Relaxed surfaces of GaAlAs2 (P-4m2)

Miller indices refer to the conventional cell with roughly a = 4.0 Å, c = 5.7 Å. A slab's termination, or an adsorbate's site, needn't be the most stable one. Unless it was free, the lattice is the bulk crystal's, which may come from another functional.

A (211) slab (7 Al, 14 As and 7 Ga atoms), relaxed in r2SCAN+rVV10 with the first 12 atoms held:
28
Lattice="6.9224 0 0 -2.298 7.658 0 0 0 24.6019" pbc="T T F"
As 3.454 1.049 10.381
As 2.312 4.874 10.384
Al 1.149 0.351 10.809
Ga 0 4.18 10.809
As 0 2.09 12.09
As -1.156 5.923 12.087
Ga 4.61 1.396 12.515
Al 3.461 5.225 12.515
As 3.454 3.139 13.793
As 2.312 6.964 13.795
Al 1.149 2.441 14.221
Ga 0 6.27 14.221
As 2.6 2.111 6.824
As 1.043 7.346 6.802
Ga 0.435 2.091 7.822
Al -0.791 6.165 7.798
As -1.096 3.852 8.552
As 4.453 7.605 8.713
Al 3.436 3.062 9.017
Ga 2.1 6.95 9.054
As 1.114 0.366 15.465
As -0.08 4.135 15.462
Ga 4.489 3.461 16.046
Al 3.461 7.291 16.061
Al 1.322 5.307 17.048
Ga 2.929 0.062 17.08
As 4.789 1.477 17.411
As 3.644 5.249 17.451

A (320) slab (10 Al, 20 As and 10 Ga atoms), relaxed in r2SCAN+rVV10 with the first 20 atoms held:
40
Lattice="5.6493 0 0 0 14.4249 0 0 0 26.7005" pbc="T T F"
Al 2.825 4.993 10.854
As 4.233 12.206 10.854
As 1.417 0.555 11.408
Ga 0 7.767 11.408
As 4.233 3.329 11.963
Al 2.825 10.541 11.963
As 1.417 6.103 12.518
Ga 0 13.315 12.518
Al 2.825 1.664 13.073
As 4.233 8.877 13.073
Ga 0 4.438 13.628
As 1.417 11.651 13.628
As 4.233 0 14.182
Al 2.825 7.212 14.182
As 1.417 2.774 14.737
Ga 0 9.986 14.737
As 4.233 5.548 15.292
Al 2.825 12.761 15.292
Ga 0 1.11 15.847
As 1.417 8.322 15.847
As 1.674 12.544 7.984
Ga 0.046 14.15 8.175
As 4.098 1.326 8.525
As 1.63 3.719 9.044
Ga 0 5.319 9.238
As 4.03 6.87 9.676
Ga 0.46 11.225 9.67
Al 2.881 13.928 9.722
As 1.602 9.243 10.21
Ga 0.025 2.246 10.285
Al 2.84 3.855 16.442
As 4.419 11.29 16.474
Ga 0.064 6.583 16.968
Al 3.307 9.306 17.047
As 1.209 13.646 17.016
Al 2.838 0.802 17.345
As 4.46 2.399 17.667
As 1.286 4.783 18.192
Al 2.873 6.449 18.288
As 4.521 7.997 18.721
